Relaxed crystal structures

AlSnSbTe (R3m), relaxed in r2SCAN+rVV10:
{"group": "R3m", "cell": {"a": 4.229, "c": 26.081}, "sites": [["Al", "3a", 0, 0, 0], ["Sb", "3a", 0, 0, 0.1002], ["Sn", "3a", 0, 0, 0.8234], ["Te", "3a", 0, 0, 0.6217]]}

CuAlTe2 (R3m), relaxed in r2SCAN+rVV10:
{"group": "R3m", "cell": {"a": 4.134, "c": 21.237}, "sites": [["Al", "3a", 0, 0, 0], ["Te", "3a", 0, 0, 0.1192], ["Cu", "3a", 0, 0, 0.7347], ["Te", "3a", 0, 0, 0.6053]]}

HgAlSbTe (R3m), relaxed in r2SCAN:
{"group": "R3m", "cell": {"a": 4.473, "c": 22.236}, "sites": [["Hg", "3a", 0, 0, 0], ["Al", "3a", 0, 0, 0.4923], ["Sb", "3a", 0, 0, 0.1231], ["Te", "3a", 0, 0, 0.6109]]}
